Relaxed crystal structures

NbRu6Al5 (Immm), relaxed in r2SCAN:
{"group": "Immm", "cell": {"a": 4.27, "b": 6.033, "c": 12.765}, "sites": [["Nb", "2a", 0, 0, 0], ["Ru", "4h", 0, 0.2425, 0.5], ["Ru", "8l", 0, 0.2537, 0.1686], ["Al", "2d", 0.5, 0, 0.5], ["Al", "4i", 0, 0, 0.3318], ["Al", "4j", 0.5, 0, 0.1648]]}

Ru6Al5As (Immm), relaxed in r2SCAN:
{"group": "Immm", "cell": {"a": 4.215, "b": 5.972, "c": 12.65}, "sites": [["Ru", "4g", 0, 0.26, 0], ["Ru", "8l", 0, 0.2453, 0.3371], ["Al", "2b", 0, 0.5, 0.5], ["Al", "4i", 0, 0, 0.1655], ["Al", "4j", 0.5, 0, 0.3243], ["As", "2c", 0.5, 0.5, 0]]}

Ru3Al2Si (Immm), relaxed in r2SCAN:
{"group": "Immm", "cell": {"a": 4.173, "b": 5.905, "c": 12.515}, "sites": [["Ru", "4g", 0, 0.2419, 0], ["Ru", "8l", 0, 0.2543, 0.3301], ["Al", "2b", 0, 0.5, 0.5], ["Si", "4i", 0, 0, 0.1675], ["Al", "4j", 0.5, 0, 0.3376], ["Al", "2c", 0.5, 0.5, 0]]}

AuAl2 (Fm-3m), relaxed in revTPSS:
{"group": "Fm-3m", "cell": {"a": 6.005}, "sites": [["Au", "4a", 0, 0, 0], ["Al", "8c", 0.25, 0.25, 0.25]]}

SrHgAl (Imm2), relaxed in r2SCAN:
{"group": "Imm2", "cell": {"a": 4.815, "b": 7.862, "c": 8.313}, "sites": [["Sr", "2a", 0, 0, 0], ["Sr", "2b", 0, 0.5, 0.0753], ["Hg", "4d", 0, 0.2212, 0.3756], ["Al", "4d", 0, 0.3179, 0.7079]]}

SrHgAl (Pnma), relaxed in r2SCAN:
{"group": "Pnma", "cell": {"a": 7.913, "b": 4.789, "c": 8.233}, "sites": [["Sr", "4c", 0.0024, 0.25, 0.7006], ["Hg", "4c", 0.3027, 0.25, 0.4111], ["Al", "4c", 0.1821, 0.25, 0.0819]]}
